Relaxed structures: Si0.125Ge0.875/Si0.78125Ge0.21875 on Si0.5Ge0.5(001)

Each layer is strained to the substrate's lattice, and an alloy is one quasirandom cell.

A superlattice of the two layers (Ge50Si46), relaxed in r2SCAN:
96
Lattice="7.8362 0 0 0 7.8362 0 0 0 33.3016" pbc="T T T"
Si 0.021 0.011 0.713
Ge 3.895 0.004 0.688
Ge 3.922 3.912 0.662
Ge 7.832 3.907 0.682
Si 1.94 0.005 2.084
Ge 5.898 0.011 2.093
Ge 1.966 3.911 2.103
Ge 5.87 3.906 2.112
Ge 1.984 1.927 3.521
Ge 1.957 5.908 3.496
Ge 5.879 5.881 3.522
Ge 5.851 1.954 3.554
Ge 0.006 1.955 4.948
Si 3.911 1.952 4.944
Ge 3.912 5.884 4.943
Ge 0.005 5.881 4.953
Ge 0.001 0.006 6.388
Ge 3.917 0.028 6.356
Ge 0.005 3.912 6.382
Ge 3.913 3.89 6.351
Ge 1.968 0.009 7.806
Ge 5.868 0.009 7.804
Ge 1.964 3.909 7.812
Ge 5.872 3.908 7.81
Ge 1.96 5.88 9.228
Ge 5.877 5.885 9.234
Ge 1.984 1.955 9.259
Ge 5.854 1.951 9.265
Ge 0.005 1.929 10.682
Si 3.915 1.953 10.66
Ge 0.005 5.907 10.68
Ge 3.914 5.881 10.659
Si 0.027 0.004 12.099
Ge 3.891 0.027 12.078
Ge 0.001 3.915 12.084
Ge 3.917 3.89 12.055
Si 1.938 0.01 13.476
Ge 5.9 0.009 13.472
Ge 1.968 3.907 13.506
Ge 5.868 3.909 13.503
Ge 1.979 1.922 14.922
Ge 5.856 1.949 14.937
Ge 1.956 5.912 14.887
Ge 5.88 5.887 14.91
Si 3.919 1.926 16.326
Ge 0.005 5.88 16.35
Ge 3.913 5.914 16.33
Ge 7.835 1.956 16.352
Si 3.924 0.027 17.72
Si 7.831 0.002 17.73
Si 0.002 3.915 17.733
Ge 3.917 3.892 17.706
Si 1.958 0.027 19.036
Si 5.879 0.002 19.067
Si 1.94 3.893 19.071
Si 5.897 3.916 19.084
Si 1.953 1.947 20.408
Si 5.884 1.954 20.415
Ge 1.955 5.891 20.413
Si 5.881 5.883 20.42
Si 3.916 1.931 21.736
Si 0.004 1.953 21.76
Si 3.939 5.906 21.772
Si 7.816 5.884 21.786
Si 3.922 0.012 23.124
Si 7.833 0.006 23.116
Si 0.021 3.914 23.098
Ge 3.895 3.907 23.105
Si 1.95 0.022 24.456
Si 5.886 0.026 24.461
Si 1.929 3.898 24.482
Ge 5.907 3.893 24.489
Si 5.909 1.926 25.844
Si 1.926 1.952 25.821
Ge 1.95 5.885 25.846
Ge 5.884 5.913 25.87
Si 0 1.949 27.206
Ge 3.917 1.93 27.18
Si 3.913 5.904 27.231
Si 0.004 5.885 27.256
Si 0.002 0.01 28.571
Ge 3.923 3.933 28.592
Si 7.831 3.906 28.564
Si 3.916 7.823 28.59
Si 1.952 0.024 29.906
Si 5.884 0 29.919
Si 1.926 3.893 29.925
Si 5.911 3.917 29.956
Si 5.888 1.945 31.277
Si 1.949 1.952 31.27
Ge 1.942 5.883 31.275
Si 5.894 5.89 31.283
Si 0.004 1.925 32.624
Si 3.916 1.952 32.588
Si 3.939 5.883 32.609
Si 7.816 5.91 32.66
